Relaxed crystal structures

Ni3O2(BO3) (Pbam), relaxed in r2SCAN:
{"group": "Pbam", "cell": {"a": 9.037, "b": 12.19, "c": 2.934}, "sites": [["Ni", "2a", 0, 0, 0], ["Ni", "2d", 0, 0.5, 0.5], ["Ni", "4g", 0.2416, 0.3856, 0], ["Ni", "4h", 0.0017, 0.2202, 0.5], ["B", "4g", 0.2237, 0.6387, 0], ["O", "4g", 0.1236, 0.1404, 0], ["O", "4g", 0.1472, 0.7361, 0], ["O", "4g", 0.1484, 0.541, 0], ["O", "4h", 0.1097, 0.3574, 0.5], ["O", "4h", 0.1153, 0.9193, 0.5]]}

NaNi3O5 (P21/m), relaxed in r2SCAN:
{"group": "P2_1/m", "cell": {"a": 3.015, "b": 11.7, "c": 4.999, "beta": 105.14}, "sites": [["Na", "2e", 0.4203, 0.25, 0.9293], ["Ni", "2a", 0, 0, 0], ["Ni", "4f", 0.3327, 0.6109, 0.5716], ["O", "2e", 0.768, 0.25, 0.5877], ["O", "4f", 0.0376, 0.1348, 0.1914], ["O", "4f", 0.4368, 0.0415, 0.7298]]}

HgNiO2 (R-3m), relaxed in r2SCAN:
{"group": "R-3m", "cell": {"a": 3.127, "c": 18.029}, "sites": [["Hg", "3a", 0, 0, 0], ["Ni", "3b", 0, 0, 0.5], ["O", "6c", 0, 0, 0.1114]]}
